Relaxed structures: P4/nmm SrHCl(001) on R-3m Ba2NF(10-14)

2 cells of SrHCl(001) on 1 of Ba2NF(10-14), with [100] along [1-210]; the film is strained by −1.9% and −2.6% in the plane and +2.7% along its normal. The learned potential PET-MAD placed the film on the substrate, for up to three pairs of terminations. DFT then relaxed up to 6 Å on each side of the interface, with the rest of the substrate held and the rest of the film rigid, and the same atoms of each slab alone.

The interface (16 Ba, 12 Cl, 8 F, 12 H, 8 N and 12 Sr atoms), relaxed in r2SCAN+rVV10:
68
Lattice="3.9768 0 0 0 8.0153 0 0 0 56" pbc="T T F"
Ba 0.005 0.511 6.693
Ba 3.97 4.147 6.919
F 2.002 6.34 6.881
N 1.993 2.205 7.041
F 0.005 0.23 9.488
Ba 1.984 2.364 9.583
N 0 4.272 9.604
Ba 1.987 6.12 9.707
Ba 0 4.276 12.406
F 1.988 2.158 12.487
N 1.988 6.165 12.487
Ba 0 0.039 12.567
Ba 1.988 6.249 15.229
N 0 0.123 15.309
F 0 4.131 15.309
Ba 1.988 2.012 15.39
Ba 0 0.207 18.052
N 1.988 2.096 18.132
F 1.988 6.104 18.132
Ba 0 3.985 18.213
Ba 1.988 2.18 20.875
F 0 0.061 20.955
N 0 4.069 20.955
Ba 1.988 5.958 21.035
Ba 0 4.159 23.738
N 1.989 6.027 23.807
Ba 0 7.936 23.831
F 1.989 2.049 23.931
N 0.002 0.075 26.416
F 0.004 3.971 26.526
Ba 1.988 6.16 26.538
Ba 1.989 1.826 26.681
Cl 1.989 5.843 29.841
Cl 1.989 1.985 29.87
Sr 0 7.917 30.836
Sr 0 3.922 31.016
H 1.989 7.918 32.307
H 0 1.884 32.354
H 1.988 3.914 32.408
H 0 5.944 32.357
Sr 1.989 1.891 33.796
Sr 1.989 5.933 33.799
Cl 0 3.912 34.855
Cl 0 7.92 34.855
Cl 1.989 1.908 36.945
Cl 1.989 5.916 36.945
Sr 0 3.912 38.021
Sr 0 7.92 38.021
H 0 1.908 39.465
H 1.989 3.912 39.467
H 0 5.916 39.465
H 1.989 7.92 39.467
Sr 1.989 1.908 40.911
Sr 1.989 5.916 40.911
Cl 0 3.912 41.986
Cl 0 7.92 41.986
Cl 1.989 1.908 44.075
Cl 1.989 5.916 44.075
Sr 3.973 3.913 45.167
Sr 3.973 7.921 45.167
H 3.974 1.908 46.601
H 1.99 3.913 46.602
H 3.974 5.916 46.601
H 1.99 7.92 46.602
Sr 1.993 1.909 48.038
Sr 1.993 5.916 48.038
Cl 0.004 3.914 49.203
Cl 0.004 7.922 49.203

The strained slab of P4/nmm SrHCl(001) alone (12 Cl, 12 H and 12 Sr atoms), relaxed in r2SCAN+rVV10:
36
Lattice="3.9768 0 0 0 8.0153 0 0 0 33.6" pbc="T T F"
Cl 1.984 1.876 7.103
Cl 1.984 5.883 7.103
Sr 3.973 3.88 8.245
Sr 3.973 7.887 8.245
H 3.972 1.875 9.678
H 1.984 3.879 9.68
H 3.973 5.883 9.678
H 1.984 7.886 9.68
Sr 1.984 1.874 11.117
Sr 1.984 5.882 11.118
Cl 3.972 3.877 12.189
Cl 3.972 7.885 12.189
Cl 1.984 1.873 14.278
Cl 1.984 5.881 14.278
Sr 3.972 3.877 15.354
Sr 3.972 7.885 15.354
H 3.972 1.873 16.799
H 1.984 3.877 16.801
H 3.972 5.881 16.799
H 1.984 7.885 16.801
Sr 1.984 1.873 18.245
Sr 1.984 5.881 18.245
Cl 3.972 3.877 19.32
Cl 3.972 7.885 19.32
Cl 1.984 1.873 21.409
Cl 1.984 5.881 21.409
Sr 3.968 3.879 22.501
Sr 3.968 7.886 22.501
H 3.969 1.874 23.935
H 1.986 3.878 23.936
H 3.969 5.881 23.935
H 1.986 7.886 23.936
Sr 1.988 1.874 25.371
Sr 1.988 5.882 25.371
Cl 3.976 3.88 26.536
Cl 3.976 7.887 26.536
